Relaxed surfaces of GeSr2 (Fm-3m)

Miller indices refer to the conventional cell with roughly a = 7.6 Å. A slab's termination, or an adsorbate's site, needn't be the most stable one. Unless it was free, the lattice is the bulk crystal's, which may come from another functional.

A (111) slab (4 Ge and 8 Sr atoms), relaxed in r2SCAN:
12
Lattice="5.4067 0 0 -2.7034 4.6824 0 0 0 30.851" pbc="T T F"
Sr 2.703 1.561 7.675
Ge 0 0 8.79
Sr 0 3.122 9.91
Sr 0 0 12.112
Ge 0 3.122 13.22
Sr 2.703 1.561 14.323
Sr 0 3.122 16.528
Ge 2.703 1.561 17.631
Sr 0 0 18.739
Sr 2.703 1.561 20.941
Ge 0 0 22.061
Sr 0 3.122 23.176

A (331) slab (9 Ge and 18 Sr atoms), relaxed in r2SCAN:
27
Lattice="5.4067 0 0 2.7034 11.7837 0 0 0 30.3105" pbc="T T F"
Sr 2.703 2.106 7.745
Ge 5.407 0.236 8.279
Sr 5.407 10.28 8.51
Sr 5.407 6.069 9.431
Ge 2.703 4.37 9.988
Sr 5.407 2.485 10.47
Sr 2.703 10.563 11.171
Ge 5.407 8.67 11.475
Sr 2.703 6.838 12.025
Sr 2.703 3.118 13.036
Ge 5.407 1.245 13.495
Sr 5.407 11.176 13.811
Sr 5.407 7.429 14.641
Ge 2.703 5.582 15.155
Sr 5.407 3.735 15.669
Sr 2.703 11.771 16.5
Ge 5.407 9.918 16.816
Sr 2.703 8.046 17.275
Sr 2.703 4.326 18.286
Ge 5.407 2.494 18.835
Sr 2.703 0.601 19.139
Sr 5.407 8.679 19.841
Ge 2.703 6.794 20.322
Sr 5.407 5.095 20.879
Sr 5.407 0.883 21.8
Ge 5.407 10.927 22.031
Sr 2.703 9.057 22.566

A (110) slab (12 Ge and 24 Sr atoms), relaxed in r2SCAN:
36
Lattice="5.4067 0 0 0 15.2925 0 0 0 31.6202" pbc="T T F"
Sr 2.703 5.77 7.789
Sr 2.703 9.523 7.789
Ge 0 7.646 7.914
Sr 0 2.115 10.343
Sr 0 13.178 10.343
Ge 2.703 3.879 10.466
Sr 0 5.807 10.499
Sr 0 9.486 10.499
Ge 2.703 11.414 10.466
Ge 0 0 12.944
Sr 2.703 1.912 13.051
Sr 2.703 13.38 13.051
Sr 2.703 5.741 13.156
Ge 0 7.646 13.209
Sr 2.703 9.551 13.156
Sr 0 1.902 15.81
Ge 2.703 3.754 15.81
Sr 0 5.712 15.81
Sr 0 9.58 15.81
Ge 2.703 11.539 15.81
Sr 0 13.39 15.81
Ge 0 7.646 18.412
Sr 2.703 5.741 18.465
Sr 2.703 9.551 18.465
Sr 2.703 1.912 18.569
Sr 2.703 13.38 18.569
Ge 0 0 18.676
Sr 0 5.807 21.121
Sr 0 9.486 21.121
Ge 2.703 3.879 21.154
Ge 2.703 11.414 21.154
Sr 0 2.115 21.277
Sr 0 13.178 21.277
Ge 0 7.646 23.706
Sr 2.703 5.77 23.832
Sr 2.703 9.523 23.832
